Relaxed structures: Fddd TiSi2(001) on P-6m2 InSe(0001)

3 cells of TiSi2(001) on 4 of InSe(0001), with [310] along [11-20]; the film is strained by −2.1% and −2.7% in the plane and +1.4% along its normal. The learned potential PET-MAD placed the film on the substrate, for up to three pairs of terminations. DFT then relaxed up to 6 Å on each side of the interface, with the rest of the substrate held and the rest of the film rigid, and the same atoms of each slab alone.

The interface (32 In, 32 Se, 36 Si and 18 Ti atoms), relaxed in r2SCAN+rVV10:
118
Lattice="8.0519 0 0 -4.026 6.9732 0 0 0 57.6" pbc="T T F"
Se 0.005 0.007 6.725
Se 4.031 0.007 6.725
Se -2.008 3.493 6.725
Se 2.018 3.493 6.725
In 0.005 2.331 7.997
In 4.031 2.331 7.997
In -2.008 5.817 7.997
In 2.018 5.817 7.997
In 0 2.324 10.786
In 4.026 2.324 10.786
In -2.013 5.811 10.786
In 2.013 5.811 10.786
Se 0 0 12.054
Se 4.026 0 12.054
Se -2.013 3.487 12.054
Se 2.013 3.487 12.054
Se 2.013 1.162 15.176
Se 6.039 1.162 15.176
Se 0 4.649 15.176
Se 4.026 4.649 15.176
In 0 0 16.444
In 4.026 0 16.444
In -2.013 3.487 16.444
In 2.013 3.487 16.444
In 0 0 19.231
In 4.026 0 19.231
In -2.013 3.487 19.231
In 2.013 3.487 19.231
Se 2.013 1.162 20.5
Se 6.039 1.162 20.5
Se 0 4.649 20.5
Se 4.026 4.649 20.5
Se 0 0 23.621
Se 4.026 0 23.621
Se -2.013 3.487 23.621
Se 2.013 3.487 23.621
In 0 2.324 24.889
In 4.026 2.324 24.889
In -2.013 5.811 24.889
In 2.013 5.811 24.889
In 0 2.324 27.677
In 4.026 2.324 27.677
In -2.013 5.811 27.677
In 2.013 5.811 27.677
Se 0 0 28.945
Se 4.026 0 28.945
Se -2.013 3.487 28.945
Se 2.013 3.487 28.945
Se 2.013 1.162 32.066
Se 6.039 1.162 32.066
Se 0 4.649 32.066
Se 4.026 4.649 32.066
In 0.01 0.014 33.315
In 1.999 3.487 33.332
In 6.032 3.492 33.298
In 4.007 0.005 33.369
In 0.207 0.143 36.105
In 2.126 3.369 36.139
In 5.949 3.551 36.089
In 0.441 6.678 36.132
Se 2.452 1.012 37.417
Se 6.228 1.287 37.41
Se 3.948 4.845 37.435
Se -0.002 4.294 37.506
Ti 3.328 1.017 40.103
Ti -0.587 3.389 40.081
Ti 3.425 5.631 40.105
Si 6.093 0.977 40.25
Si 0.621 1.082 40.307
Si 2.085 3.278 40.321
Si 4.774 3.329 40.266
Si -1.949 5.619 40.294
Si 0.702 5.799 40.314
Si 0.01 2.184 42.385
Si 2.754 2.198 42.386
Ti 5.414 2.168 42.414
Si -1.273 4.521 42.367
Ti 1.389 4.524 42.392
Si 4.057 4.467 42.353
Ti -2.654 6.834 42.395
Si 0 6.83 42.39
Si 2.749 6.853 42.374
Si -1.28 2.223 44.549
Ti 1.381 2.188 44.525
Si 4.045 2.154 44.549
Si 0.025 4.481 44.539
Ti 5.41 4.509 44.516
Si 2.751 4.55 44.537
Ti 1.382 6.838 44.523
Si 4.045 6.801 44.54
Si -1.293 6.866 44.544
Si 2.035 0.985 46.665
Ti 7.42 1.025 46.67
Si 4.755 1.065 46.667
Ti 3.394 3.35 46.67
Si 6.061 3.309 46.665
Si 0.729 3.389 46.667
Si 2.035 5.634 46.665
Si -3.297 5.714 46.667
Ti -0.632 5.674 46.67
Si 0.741 1.048 48.807
Ti 3.394 1.026 48.803
Si 6.049 1.006 48.809
Si 2.023 3.33 48.809
Ti -0.632 3.35 48.803
Si 4.767 3.373 48.807
Si -2.002 5.654 48.809
Si 0.741 5.697 48.807
Ti 3.394 5.675 48.803
Si 0.062 2.132 50.918
Si 2.701 2.247 50.921
Si 4.088 4.457 50.918
Si -1.325 4.572 50.921
Si 0.062 6.781 50.918
Si 2.701 6.896 50.921
Ti 5.406 2.188 50.999
Ti 1.38 4.512 50.999
Ti -2.646 6.837 50.999

The strained slab of Fddd TiSi2(001) alone (36 Si and 18 Ti atoms), relaxed in r2SCAN+rVV10:
54
Lattice="8.0519 0 0 -4.026 6.9732 0 0 0 24" pbc="T T F"
Si 0.692 1.103 6.632
Ti 3.374 1.078 6.563
Si 6.058 1.054 6.632
Ti -0.652 3.403 6.563
Si 2.032 3.378 6.632
Si 4.718 3.427 6.632
Si -1.994 5.702 6.632
Ti 3.374 5.727 6.563
Si 0.692 5.752 6.632
Si -0.002 2.2 8.771
Ti 5.387 2.24 8.778
Si 2.725 2.281 8.771
Si 4.024 4.524 8.771
Si -1.3 4.605 8.771
Ti 1.362 4.565 8.778
Si -0.002 6.848 8.771
Ti -2.664 6.889 8.778
Si 2.726 6.93 8.771
Ti 1.361 2.24 10.922
Si 4.028 2.201 10.931
Si -1.305 2.279 10.931
Si 0.002 4.525 10.931
Si 2.721 4.603 10.931
Ti 5.387 4.565 10.922
Si 4.028 6.85 10.931
Si -1.305 6.928 10.931
Ti 1.361 6.889 10.922
Si 2.015 1.037 13.059
Si 4.734 1.117 13.062
Ti 7.4 1.077 13.065
Si 0.708 3.442 13.062
Ti 3.374 3.402 13.065
Si 6.041 3.362 13.059
Ti -0.652 5.726 13.065
Si 2.015 5.686 13.059
Si -3.318 5.766 13.062
Si 0.721 1.1 15.202
Ti 3.373 1.078 15.197
Si 6.029 1.058 15.204
Ti -0.653 3.403 15.197
Si 2.003 3.382 15.204
Si 4.746 3.425 15.202
Si -2.023 5.707 15.204
Si 0.721 5.749 15.202
Ti 3.373 5.727 15.197
Si 0.042 2.184 17.312
Si 2.681 2.299 17.316
Si 4.068 4.509 17.312
Si -1.345 4.624 17.316
Si 0.042 6.833 17.312
Si 2.681 6.948 17.316
Ti 5.386 2.24 17.393
Ti 1.36 4.565 17.393
Ti -2.666 6.889 17.393
